Relaxed structures from a DFT study of these cases:
- an O vacancy with 2 Al in place of 2 Hf beside it near the interface of monoclinic HfO2(001) on amorphous SiO2
- an O vacancy near the interface of monoclinic HfO2(001) on amorphous SiO2

They can include metastable forms and reference structures, such as a clean host or a free molecule. Learned potentials proposed many of the starting structures, and made any amorphous part.

A periodic cell (Al2Hf48O177Si39, charge +2), relaxed in HSE06:
266
Lattice="11.4649 0 0 0.1224 11.5557 0 0 0 26.6217" pbc="T T T"
O 10.519 1.822 0.126
O 0.539 4.077 0.072
O 2.911 8.643 0.127
O 7.957 8.813 0.102
O 3.473 11.323 0.12
O 1.222 6.737 0.243
O 6.182 4.143 0.326
O 2.815 2.296 0.535
O 9.636 5.305 0.514
O 0.618 9.305 0.545
Hf 5.719 11.386 0.645
O 7.482 0.242 0.651
O 5.488 6.995 0.793
Hf 3.575 6.774 0.942
Hf 10.021 9.008 0.969
Hf 0.811 2.233 1.225
Hf 7.782 4.489 1.258
Hf 9.153 0.784 1.417
Hf 4.744 3.186 1.386
Hf 0.145 5.589 1.581
Hf 2.432 10.097 1.577
Hf 6.844 8.004 1.679
O 1.222 0.313 1.812
O 8.329 2.683 1.837
O 3.628 4.899 1.777
O 5.852 9.729 1.9
O 10.65 7.354 2.026
O 5.494 1.46 2.39
O 10.158 10.693 2.434
O 7.769 6.174 2.481
O 0.927 3.783 2.551
O 3.306 8.352 2.613
O 8.637 8.679 2.731
O 10.852 1.749 2.76
O 6.324 4.031 2.841
O 3.867 10.959 2.829
O 1.675 6.275 2.859
O 3.555 2.848 3.241
O 10.338 5.117 3.237
O 8.176 0.561 3.313
O 1.275 9.737 3.317
O 5.927 7.595 3.524
Hf 7.164 2.289 3.677
Hf 2.644 4.62 3.687
Hf 9.517 6.973 3.706
Hf 0.362 11.552 3.661
Hf 4.857 9.346 3.763
Hf 3.996 1.056 4.031
Hf 10.882 3.358 4.145
Hf 8.697 10.304 4.105
Hf 6.337 5.695 4.168
Hf 1.793 7.93 4.154
O 1.962 0.778 4.451
O 8.879 3.041 4.524
O 4.338 5.42 4.488
O 6.681 10.057 4.469
O 11.248 7.579 4.597
O 5.884 1.308 5.063
O 1.321 3.638 5.104
O 8.234 5.937 5.129
O 10.578 10.549 5.09
O 3.671 8.247 5.213
O 11.181 1.473 5.369
O 6.619 3.772 5.389
O 2.087 6.08 5.44
O 8.968 8.39 5.387
O 4.395 10.703 5.399
O 3.619 2.05 5.911
O 10.517 4.404 5.961
O 1.403 8.96 6.011
O 8.319 11.294 5.964
O 5.986 6.578 6.088
Hf 1.629 1.742 6.279
Hf 8.501 4.075 6.319
Hf 10.873 8.647 6.349
Hf 6.317 10.962 6.295
Hf 3.961 6.385 6.364
Hf 9.942 0.433 6.719
Hf 5.351 2.729 6.702
Hf 0.782 5.079 6.759
Hf 7.728 7.361 6.781
Hf 3.143 9.662 6.795
O 4.377 4.524 7.116
O 6.7 9.106 7.096
O 2.182 11.453 7.127
O 9.017 2.269 7.159
O 11.33 6.867 7.255
O 6.254 1.05 7.688
O 1.656 3.387 7.69
O 10.928 10.299 7.705
O 8.591 5.669 7.776
O 4.029 7.961 7.844
O 0.133 1.298 8.003
O 7.034 3.638 7.983
O 9.387 8.228 8.042
O 4.811 10.524 7.97
O 2.477 5.962 8.062
O 8.898 0.148 8.544
O 4.29 2.396 8.539
O 11.182 4.739 8.648
O 6.723 7.063 8.744
O 2.103 9.331 8.718
Hf 7.929 1.895 8.873
Hf 3.355 4.206 8.879
Hf 1.149 11.152 8.945
Hf 10.265 6.541 9.046
Hf 5.711 8.821 8.951
Hf 4.724 0.554 9.304
Hf 0.133 2.902 9.349
Hf 9.441 9.894 9.337
Hf 7.124 5.205 9.399
Hf 2.522 7.514 9.488
O 7.442 9.732 9.605
O 2.754 0.272 9.782
O 5.087 4.862 9.847
O 9.655 2.448 9.91
O 0.502 7.214 9.977
O 2.081 3.156 10.204
O 6.574 0.85 10.288
O 11.329 10.193 10.292
O 8.969 5.436 10.391
O 7.348 3.29 10.517
O 4.514 7.686 10.519
O 2.775 5.576 10.633
O 5.184 10.14 10.575
O 0.652 1.107 10.652
O 9.56 8.056 10.752
Al 2.464 1.584 11.012
O 4.285 1.605 11.092
O 9.039 10.992 11.161
O 11.284 3.833 11.277
O 6.717 5.955 11.54
O 2.118 8.639 11.469
Hf 7.131 10.633 11.47
Hf 9.21 3.668 11.591
Hf 4.712 5.816 11.618
Hf 11.371 8.476 11.724
Hf 6.101 2.261 11.793
Hf 10.726 0.179 11.911
Hf 1.607 4.456 11.967
O 6.917 8.636 12.03
Al 5.057 8.942 11.984
Hf 8.282 7.059 12.277
O 4.848 3.787 12.532
O 1.753 7.66 12.472
O 2.459 2.681 12.667
O 7.189 0.749 12.846
O 9.596 1.769 12.821
O 10.875 9.994 12.782
O 7.571 3.163 13.037
O 9.386 5.077 13.008
O 5.415 10.459 13.027
O 3.167 5.579 13.149
O 10.411 7.268 13.141
O 4.348 7.72 13.06
O 0.586 0.683 13.331
O 0.594 5.302 13.381
Si 3.864 2.861 13.495
O 4.742 1.472 13.584
Si 2.941 7.118 13.577
Si 8.194 1.794 13.662
Si 10.602 5.778 13.841
O 7.948 7.051 14.208
Si 5.129 11.494 14.235
O 1.538 9.924 14.32
Si 0.746 11.345 14.639
O 3.634 3.397 14.956
O 2.383 7.514 15.015
O 3.864 11.011 15.052
O 6.151 0.145 15.33
O 8.091 1.735 15.268
O 10.748 11.028 15.285
O 10.516 5.399 15.404
Si 1.603 8.853 15.538
O 8.964 9.056 15.499
Si 8.163 7.651 15.692
O 1.515 0.458 15.832
O 11.531 8.583 15.912
Si 10.327 9.678 16.081
Si 6.772 1.356 16.206
O 5.789 2.659 16.293
O 6.724 7.87 16.345
Si 2.899 11.132 16.344
Si 4.407 3.531 16.382
O 4.581 5.118 16.609
O 2.421 9.614 16.716
O 8.947 6.745 16.798
Si 10.237 5.789 16.969
O 3.388 2.959 17.474
O 11.526 6.566 17.54
O 4.531 7.669 17.55
O 3.489 0.325 17.564
O 10.147 10.013 17.621
O 7.082 0.777 17.672
Si 6.029 8.289 17.732
Si 4.12 6.118 17.82
O 6.261 9.873 17.847
O 10.002 4.591 18.068
O 2.545 6.04 18.07
Si 3.043 1.671 18.374
O 1.474 1.583 18.68
Si 1.119 6.355 18.74
Si 6.942 11.07 18.701
O 4.948 5.585 19.096
O 6.601 7.63 19.104
Si 9.973 10.501 19.137
O 10.683 0.301 19.355
O 8.376 10.701 19.369
Si 10.665 4.306 19.566
O 0.606 5.106 19.621
O 1.186 7.68 19.634
O 3.949 1.777 19.685
Si 0.317 1.388 19.799
O 5.848 11.37 19.838
O 10.96 2.763 19.879
Si 6.074 6.357 19.955
O 10.633 9.375 20.097
O 7.31 5.385 20.248
O 1.747 10.07 20.465
Si 0.646 8.872 20.554
Si 4.755 0.79 20.674
O 9.733 4.812 20.786
O 1.074 0.944 21.18
O 5.371 6.754 21.366
O 3.595 0 21.515
O 5.796 1.673 21.52
Si 8.29 4.971 21.462
Si 2.125 11.208 21.569
O 5.202 4.154 21.985
O 7.731 3.561 22.093
O 0.555 8.412 22.107
Si 6.238 2.966 22.354
Si 5.018 5.675 22.517
O 8.296 6.166 22.585
O 1.685 10.592 23.024
O 3.546 5.801 23.113
Si 0.753 9.302 23.436
O 6.019 5.867 23.773
O 6.083 2.451 23.894
Si 7.431 6.599 23.903
O 10.785 9.769 23.997
O 7.175 8.162 24.209
O 10.173 0.676 24.349
O 11.242 2.976 24.438
O 1.756 4.619 24.4
O 8.3 10.419 24.517
O 3.556 1.424 24.607
Si 3.256 5.149 24.569
O 1.372 8.406 24.63
O 10.772 5.509 24.768
Si 9.83 10.752 24.819
Si 4.843 2.416 24.901
O 4.194 3.881 24.962
Si 0.361 4.342 25.076
Si 11.116 1.603 25.223
O 8.195 6.016 25.214
Si 7.305 9.384 25.273
O 1.156 1.089 25.714
O 3.48 6.204 25.718
O 5.972 10.162 25.714
Si 9.706 6.205 25.752
Si 2.795 1.094 25.997
O 10.171 7.704 26.033
Si 1.413 8.217 26.22
O 5.244 1.81 26.378
O 9.989 10.757 26.444

A periodic cell (Al2Hf48O177Si39, charge +1, net moment 1 μB), relaxed in HSE06:
266
Lattice="11.4649 0 0 0.1224 11.5557 0 0 0 26.6217" pbc="T T T"
O 10.515 1.837 0.128
O 0.531 4.09 0.074
O 2.906 8.656 0.117
O 7.957 8.828 0.102
O 3.469 11.336 0.111
O 1.217 6.745 0.245
O 6.186 4.156 0.325
O 2.806 2.311 0.53
O 9.636 5.32 0.519
O 0.614 9.317 0.541
O 7.48 0.265 0.64
Hf 5.716 11.407 0.657
O 5.487 7.014 0.781
Hf 3.575 6.792 0.95
Hf 10.019 9.023 0.978
Hf 0.807 2.248 1.232
Hf 7.781 4.503 1.265
Hf 9.148 0.799 1.421
Hf 4.746 3.202 1.39
Hf 0.144 5.601 1.592
Hf 2.429 10.114 1.57
Hf 6.845 8.013 1.683
O 1.218 0.33 1.804
O 8.337 2.702 1.838
O 3.631 4.915 1.77
O 5.862 9.745 1.893
O 10.653 7.369 2.027
O 5.493 1.472 2.379
O 10.155 10.708 2.429
O 7.769 6.187 2.485
O 0.927 3.797 2.552
O 3.305 8.371 2.594
O 8.639 8.691 2.73
O 10.85 1.765 2.764
O 6.327 4.043 2.842
O 1.682 6.289 2.85
O 3.872 10.979 2.809
O 3.56 2.87 3.235
O 10.341 5.133 3.243
O 8.172 0.578 3.303
O 1.273 9.757 3.302
O 5.92 7.609 3.511
Hf 0.243 0.019 3.669
Hf 7.174 2.312 3.689
Hf 2.646 4.639 3.693
Hf 9.522 6.992 3.72
Hf 4.86 9.368 3.753
Hf 3.998 1.075 4.03
Hf 1.79 7.951 4.147
Hf 8.699 10.322 4.108
Hf 10.885 3.374 4.161
Hf 6.346 5.714 4.177
O 1.964 0.805 4.439
O 8.883 3.057 4.534
O 4.346 5.434 4.478
O 6.684 10.066 4.463
O 11.25 7.587 4.6
O 5.887 1.338 5.048
O 1.326 3.665 5.099
O 8.246 5.956 5.138
O 10.579 10.574 5.084
O 3.667 8.277 5.182
O 11.185 1.494 5.372
O 6.631 3.802 5.394
O 2.092 6.104 5.429
O 8.978 8.414 5.386
O 4.403 10.739 5.37
O 3.624 2.077 5.905
O 8.318 11.328 5.941
O 10.526 4.419 5.976
O 1.397 8.996 5.973
O 5.992 6.617 6.067
Hf 1.63 1.773 6.287
Hf 8.508 4.09 6.349
Hf 6.32 10.986 6.29
Hf 3.966 6.409 6.354
Hf 10.876 8.669 6.362
Hf 9.938 0.447 6.731
Hf 5.354 2.764 6.705
Hf 0.788 5.11 6.776
Hf 7.741 7.376 6.796
Hf 3.135 9.699 6.765
O 4.389 4.558 7.112
O 6.735 9.142 7.1
O 2.181 11.491 7.102
O 9.02 2.28 7.167
O 11.349 6.903 7.269
O 6.25 1.077 7.661
O 1.661 3.412 7.684
O 10.924 10.319 7.702
O 8.616 5.69 7.794
O 4.029 8.001 7.782
O 4.823 10.548 7.939
O 0.132 1.317 8.006
O 7.047 3.658 7.994
O 2.497 5.992 8.041
O 9.386 8.245 8.046
O 8.853 0.129 8.527
O 4.307 2.44 8.539
O 2.089 9.362 8.616
O 11.215 4.781 8.668
O 6.708 7.065 8.704
Hf 7.925 1.902 8.897
Hf 3.38 4.255 8.9
Hf 5.704 8.826 8.928
Hf 1.142 11.169 8.94
Hf 10.279 6.586 9.085
Hf 4.734 0.587 9.279
Hf 0.142 2.93 9.359
Hf 7.141 5.232 9.434
Hf 2.539 7.567 9.447
Hf 9.42 9.903 9.387
O 2.752 0.299 9.746
O 7.422 9.626 9.695
O 5.109 4.914 9.846
O 9.666 2.445 9.904
O 0.573 7.295 9.963
O 2.094 3.182 10.192
O 6.564 0.872 10.252
O 11.323 10.214 10.283
O 8.994 5.425 10.416
O 4.461 7.717 10.406
O 7.355 3.31 10.527
O 5.138 10.154 10.531
O 2.794 5.605 10.611
O 0.656 1.121 10.665
O 9.668 7.999 10.72
Al 2.458 1.606 10.995
O 4.271 1.597 11.078
O 8.999 11.015 11.147
O 11.3 3.857 11.268
O 2.438 9.155 11.255
O 6.726 6.085 11.523
Hf 9.224 3.65 11.605
Hf 4.719 5.92 11.622
Hf 7.077 10.502 11.561
Hf 11.464 8.448 11.749
Hf 6.092 2.24 11.772
Al 4.232 9.204 11.788
Hf 10.705 0.146 11.9
Hf 1.627 4.498 11.969
O 7.442 8.78 12.349
Hf 8.367 7.064 12.365
O 4.868 3.82 12.483
O 1.65 7.54 12.514
O 2.468 2.713 12.647
O 7.135 0.69 12.841
O 9.563 1.722 12.807
O 10.886 9.965 12.769
O 4.228 7.782 12.918
O 5.139 10.474 12.947
O 7.549 3.113 13.035
O 9.45 4.956 13.077
O 3.208 5.569 13.148
O 10.455 7.183 13.141
O 0.532 0.67 13.364
Si 3.878 2.925 13.459
O 0.627 5.168 13.483
Si 2.843 7.115 13.516
O 4.753 1.53 13.556
Si 8.158 1.732 13.637
Si 10.643 5.702 13.889
Si 5.018 11.525 14.178
O 8.01 6.848 14.304
O 1.522 9.915 14.336
Si 0.672 11.306 14.652
O 3.641 3.423 14.936
O 2.447 7.514 15.024
O 3.725 11.207 15.027
O 8.045 1.65 15.243
O 6.067 0.075 15.274
O 10.666 10.937 15.252
O 10.534 5.394 15.471
Si 1.638 8.828 15.537
O 8.98 8.914 15.563
Si 8.163 7.52 15.75
O 1.355 0.404 15.921
O 0.109 8.544 15.949
Si 10.329 9.596 16.093
Si 6.718 1.274 16.155
O 5.751 2.588 16.283
Si 4.396 3.502 16.369
O 6.712 7.794 16.365
Si 2.816 11.157 16.357
O 4.601 5.077 16.646
O 2.467 9.603 16.703
O 8.903 6.64 16.912
Si 10.23 5.735 17.033
O 3.356 2.943 17.453
O 3.416 0.316 17.594
O 7.055 0.705 17.621
O 11.492 6.545 17.624
O 4.514 7.628 17.578
O 10.171 9.987 17.627
Si 6.015 8.24 17.737
Si 4.111 6.075 17.841
O 6.242 9.824 17.855
O 10.03 4.516 18.119
O 2.532 5.992 18.09
Si 3.014 1.68 18.384
O 1.45 1.629 18.724
Si 6.935 11.03 18.681
Si 1.119 6.316 18.784
O 4.929 5.557 19.134
O 6.594 7.599 19.117
Si 9.977 10.478 19.133
O 10.681 0.282 19.372
O 8.375 10.676 19.352
Si 10.673 4.274 19.624
O 3.949 1.782 19.68
O 0.622 5.064 19.675
O 1.207 7.643 19.678
Si 0.304 1.373 19.838
O 5.854 11.368 19.823
O 10.934 2.734 19.983
Si 6.066 6.334 19.97
O 10.64 9.355 20.1
O 7.304 5.363 20.266
O 1.756 10.045 20.473
Si 0.65 8.851 20.564
Si 4.761 0.788 20.657
O 9.736 4.821 20.824
O 1.075 0.911 21.205
O 5.377 6.749 21.384
O 5.798 1.673 21.509
Si 8.286 4.969 21.484
O 3.729 11.545 21.502
Si 2.14 11.184 21.574
O 5.199 4.153 21.999
O 7.729 3.557 22.114
O 0.544 8.407 22.12
Si 6.233 2.96 22.357
Si 5.015 5.673 22.533
O 8.28 6.171 22.6
O 1.715 10.568 23.032
O 3.54 5.806 23.116
Si 0.756 9.299 23.444
O 6.01 5.868 23.793
O 6.072 2.442 23.894
Si 7.419 6.608 23.919
O 10.795 9.793 23.998
O 7.159 8.172 24.218
O 10.161 0.693 24.352
O 11.234 2.99 24.441
O 1.748 4.629 24.404
O 8.303 10.419 24.511
O 3.544 1.438 24.603
Si 3.248 5.161 24.576
O 1.362 8.394 24.633
O 10.764 5.521 24.77
Si 9.829 10.764 24.822
Si 4.832 2.424 24.903
O 4.191 3.893 24.957
Si 0.353 4.355 25.082
Si 11.11 1.616 25.226
O 8.19 6.031 25.226
Si 7.301 9.399 25.279
O 1.149 1.096 25.704
O 3.474 6.217 25.721
O 5.972 10.186 25.715
Si 9.704 6.221 25.759
Si 2.786 1.107 25.996
O 10.168 7.72 26.032
Si 1.407 8.223 26.224
O 5.235 1.826 26.377
O 9.987 10.769 26.444

A periodic cell (Al2Hf48O177Si39), relaxed in HSE06:
266
Lattice="11.4649 0 0 0.1224 11.5557 0 0 0 26.6217" pbc="T T T"
O 10.516 1.845 0.126
O 0.526 4.1 0.073
O 2.9 8.665 0.107
O 7.956 8.838 0.102
O 3.471 11.347 0.1
O 1.208 6.752 0.234
O 6.197 4.17 0.322
O 2.803 2.324 0.522
O 9.636 5.333 0.513
O 0.611 9.328 0.532
O 7.48 0.28 0.634
Hf 5.715 11.424 0.678
O 5.48 7.036 0.777
Hf 3.569 6.806 0.962
Hf 10.018 9.035 0.982
Hf 0.806 2.26 1.236
Hf 7.788 4.514 1.272
Hf 9.147 0.811 1.424
Hf 4.757 3.217 1.396
Hf 0.147 5.612 1.595
Hf 2.433 10.127 1.565
Hf 6.847 8.017 1.688
O 1.221 0.343 1.792
O 8.345 2.713 1.836
O 3.644 4.926 1.763
O 5.88 9.757 1.893
O 10.653 7.378 2.018
O 5.5 1.48 2.371
O 10.156 10.718 2.418
O 0.934 3.809 2.55
O 7.771 6.198 2.484
O 3.314 8.388 2.582
O 8.644 8.7 2.728
O 10.854 1.775 2.76
O 6.332 4.05 2.842
O 1.701 6.302 2.827
O 3.885 10.995 2.788
O 3.574 2.887 3.229
O 10.346 5.145 3.237
O 8.175 0.59 3.298
O 1.278 9.773 3.283
O 5.923 7.621 3.507
Hf 0.253 0.035 3.671
Hf 7.185 2.328 3.701
Hf 2.656 4.655 3.696
Hf 9.528 7.006 3.726
Hf 4.87 9.386 3.752
Hf 4.007 1.089 4.032
Hf 1.798 7.966 4.141
Hf 8.706 10.334 4.112
Hf 10.895 3.388 4.17
Hf 6.351 5.726 4.191
O 1.973 0.826 4.422
O 8.893 3.067 4.533
O 4.353 5.443 4.478
O 6.693 10.074 4.461
O 11.259 7.599 4.583
O 5.898 1.356 5.042
O 1.34 3.686 5.092
O 8.257 5.972 5.137
O 10.586 10.595 5.068
O 3.677 8.296 5.17
O 4.416 10.766 5.349
O 11.197 1.51 5.367
O 6.647 3.82 5.396
O 2.102 6.126 5.412
O 8.993 8.43 5.384
O 3.635 2.098 5.894
O 1.4 9.024 5.929
O 8.326 11.345 5.934
O 10.538 4.43 5.968
O 5.998 6.64 6.062
Hf 1.639 1.795 6.291
Hf 6.328 11.002 6.293
Hf 8.523 4.099 6.361
Hf 3.964 6.426 6.369
Hf 10.889 8.682 6.362
Hf 9.948 0.455 6.739
Hf 5.359 2.787 6.717
Hf 3.137 9.717 6.75
Hf 0.809 5.13 6.785
Hf 7.749 7.391 6.806
O 4.415 4.584 7.113
O 6.758 9.165 7.099
O 2.197 11.518 7.074
O 9.031 2.287 7.165
O 11.352 6.917 7.25
O 6.259 1.092 7.656
O 1.673 3.42 7.678
O 10.927 10.328 7.678
O 8.629 5.699 7.79
O 4.041 8.027 7.778
O 4.831 10.568 7.922
O 0.142 1.328 8
O 7.067 3.667 7.995
O 2.507 6 8.022
O 9.393 8.251 8.055
O 8.859 0.126 8.532
O 4.321 2.468 8.535
O 2.061 9.384 8.521
O 11.214 4.788 8.639
O 6.722 7.075 8.69
Hf 7.938 1.906 8.904
Hf 3.393 4.302 8.916
Hf 5.714 8.844 8.93
Hf 1.166 11.188 8.931
Hf 10.288 6.592 9.088
Hf 4.737 0.605 9.278
Hf 0.158 2.952 9.365
Hf 7.159 5.248 9.444
Hf 9.437 9.9 9.414
Hf 2.558 7.661 9.489
O 2.751 0.366 9.72
O 7.43 9.602 9.723
O 5.147 4.919 9.842
O 9.68 2.45 9.899
O 0.599 7.258 9.92
O 6.577 0.869 10.245
O 2.088 3.252 10.192
O 11.336 10.259 10.241
O 9.013 5.434 10.421
O 4.523 7.74 10.392
O 7.375 3.312 10.531
O 5.112 10.173 10.518
O 2.869 5.648 10.607
O 0.663 1.165 10.677
O 9.761 7.992 10.739
Al 2.46 1.677 10.995
O 4.279 1.624 11.063
O 11.29 3.935 11.238
O 2.356 9.014 11.156
O 9.006 10.985 11.173
O 6.763 6.109 11.518
Hf 9.237 3.642 11.606
Hf 4.75 5.921 11.624
Hf 7.057 10.463 11.581
Hf 0.191 8.359 11.736
Al 4.074 9.182 11.697
Hf 6.11 2.223 11.772
Hf 10.739 0.092 11.88
Hf 1.583 4.635 12.008
Hf 8.441 7.056 12.378
O 7.508 8.777 12.385
O 4.943 3.825 12.466
O 1.51 6.97 12.527
O 2.49 2.793 12.613
O 11 9.89 12.709
O 7.138 0.652 12.844
O 9.589 1.679 12.803
O 4.096 7.757 12.863
O 5.096 10.469 12.932
O 7.573 3.07 13.036
O 9.408 4.931 13.102
O 3.315 5.456 13.217
O 10.505 7.096 13.168
O 0.582 0.615 13.344
Si 3.894 2.981 13.427
O 4.761 1.557 13.525
Si 2.798 6.974 13.499
Si 8.181 1.685 13.623
O 0.547 4.853 13.636
Si 10.637 5.611 13.929
Si 4.988 11.547 14.138
O 8.024 6.841 14.321
O 1.549 9.83 14.299
Si 0.677 11.219 14.603
O 3.669 3.399 14.935
O 2.415 7.435 14.997
O 3.675 11.299 14.99
O 8.049 1.599 15.234
O 10.647 10.859 15.155
O 6.024 0.064 15.261
O 10.469 5.384 15.524
Si 1.673 8.773 15.526
O 8.999 8.866 15.643
Si 8.153 7.486 15.775
O 1.288 0.279 15.94
O 0.153 8.547 16.006
Si 6.713 1.242 16.134
Si 10.354 9.579 16.096
O 5.767 2.568 16.303
Si 2.809 11.125 16.332
Si 4.404 3.47 16.367
O 6.691 7.786 16.359
O 2.564 9.544 16.646
O 4.603 5.042 16.675
O 8.838 6.601 16.974
Si 10.182 5.717 17.077
O 3.349 2.906 17.441
O 3.376 0.279 17.593
O 7.057 0.665 17.6
O 4.495 7.595 17.583
O 10.227 10.081 17.604
O 11.439 6.541 17.67
Si 5.993 8.217 17.732
Si 4.09 6.045 17.85
O 6.21 9.801 17.867
O 2.505 5.968 18.078
O 10.012 4.493 18.166
Si 2.995 1.651 18.373
O 1.431 1.622 18.731
Si 6.933 11.005 18.668
Si 1.103 6.31 18.791
O 6.576 7.578 19.112
Si 9.985 10.486 19.125
O 4.892 5.546 19.164
O 8.376 10.638 19.33
O 10.658 0.294 19.443
O 3.935 1.751 19.667
Si 10.67 4.273 19.663
O 0.617 5.068 19.705
O 1.23 7.64 19.679
O 5.875 11.367 19.827
Si 0.305 1.375 19.868
O 10.948 2.74 20.038
Si 6.048 6.323 19.976
O 10.651 9.338 20.064
O 7.29 5.354 20.271
O 1.758 10.05 20.469
Si 4.766 0.78 20.649
Si 0.657 8.85 20.553
O 9.729 4.828 20.856
O 1.1 0.915 21.221
O 5.374 6.754 21.393
O 5.788 1.688 21.496
Si 8.271 4.977 21.496
O 3.747 11.527 21.503
Si 2.155 11.177 21.577
O 5.189 4.162 22.008
O 7.717 3.564 22.126
O 0.537 8.414 22.11
Si 6.221 2.966 22.359
Si 5.007 5.682 22.544
O 8.258 6.188 22.6
O 1.729 10.558 23.03
O 3.531 5.821 23.122
Si 0.752 9.3 23.439
O 6 5.878 23.804
O 6.064 2.439 23.891
Si 7.407 6.625 23.926
O 10.793 9.808 23.981
O 7.143 8.188 24.223
O 10.158 0.703 24.348
O 11.228 2.999 24.44
O 1.744 4.634 24.405
O 8.302 10.425 24.505
O 3.54 1.452 24.601
Si 3.241 5.172 24.584
O 1.352 8.393 24.626
O 10.759 5.53 24.764
Si 9.827 10.772 24.818
Si 4.828 2.434 24.906
O 4.193 3.906 24.949
Si 0.347 4.364 25.083
Si 11.107 1.623 25.226
O 8.19 6.047 25.223
Si 7.295 9.416 25.287
O 1.147 1.1 25.69
O 3.467 6.226 25.726
O 5.971 10.207 25.72
Si 9.704 6.237 25.758
Si 2.782 1.118 25.994
O 10.166 7.737 26.021
Si 1.401 8.23 26.221
O 5.234 1.842 26.378
O 9.988 10.775 26.435
